Relaxed point defects in LaSc3Se6 (P21/m)

Each is one defect in a periodic cell, named by the atoms that it adds and removes. Nearby atoms may have rearranged, and its site needn't be the most stable one. Unless it was free, the lattice is the bulk crystal's, which may come from another functional.

One Sc vacancy (La6Sc17Se36), relaxed in r2SCAN:
59
Lattice="-11.2619 0 0.0041 15.1063 0 -10.7932 0 -11.9887 0" pbc="T T T"
Sc 7.437 -5.058 -10.748
Sc 7.265 -9.056 -10.618
Se 13.632 -8.959 -10.439
Se 13.573 -4.976 -10.427
Se 13.663 -1.002 -10.437
Se 8.715 -7.078 -9.552
Se 8.794 -3.085 -9.581
Se 8.249 -11.363 -9.143
La 3.689 -3.011 -8.656
La 3.753 -10.912 -8.59
La 3.702 -6.945 -8.598
Se 6.405 -0.636 -8.258
Se 0.449 -10.973 -8.187
Se 5.953 -8.859 -8.236
Se 6.098 -4.922 -8.237
Se 0.553 -6.973 -8.11
Se 0.599 -2.99 -8.109
Sc 7.585 -7.065 -7.089
Sc 7.747 -2.952 -7.075
Sc 0.325 -8.997 -6.401
Sc 0.471 -4.987 -6.382
Sc 0.432 -0.968 -6.41
Se 3.252 -0.985 -6.392
Se 3.099 -8.963 -6.314
Se 3.186 -4.983 -6.32
Se -2.221 -5.015 -5.965
Se -2.247 -8.921 -5.879
Se -2.137 -1.089 -5.841
Se 6.081 -6.984 -4.754
Se 6.125 -2.988 -4.826
Se 6.06 -10.99 -4.624
Se 0.734 -10.986 -4.524
Se 0.691 -6.965 -4.492
Se 0.729 -3.002 -4.506
Sc 3.414 -3.002 -4.459
Sc 3.457 -10.938 -4.424
Sc 3.38 -7 -4.404
Sc -3.761 -9.019 -3.659
Sc -3.732 -0.975 -3.683
Sc -3.729 -4.999 -3.627
Se 3.29 -1.006 -2.76
Se 3.305 -8.964 -2.656
Se 3.3 -4.975 -2.705
Se -2.136 -10.987 -2.603
Se -2.229 -6.996 -2.489
Se -2.226 -3.006 -2.492
La 0.185 -1.005 -2.253
La 0.186 -8.976 -2.247
La 0.172 -4.985 -2.204
Se -4.913 -5.046 -1.198
Se -4.885 -0.932 -1.112
Se -4.913 -9.15 -1.03
Se -9.741 -10.996 -0.424
Se -9.718 -6.982 -0.392
Se -9.683 -3.003 -0.372
Sc -3.269 -11.011 -0.144
Sc -7.61 -1.157 -0.103
Sc -3.6 -7.06 -0.02
Sc -3.612 -3.013 -0.023
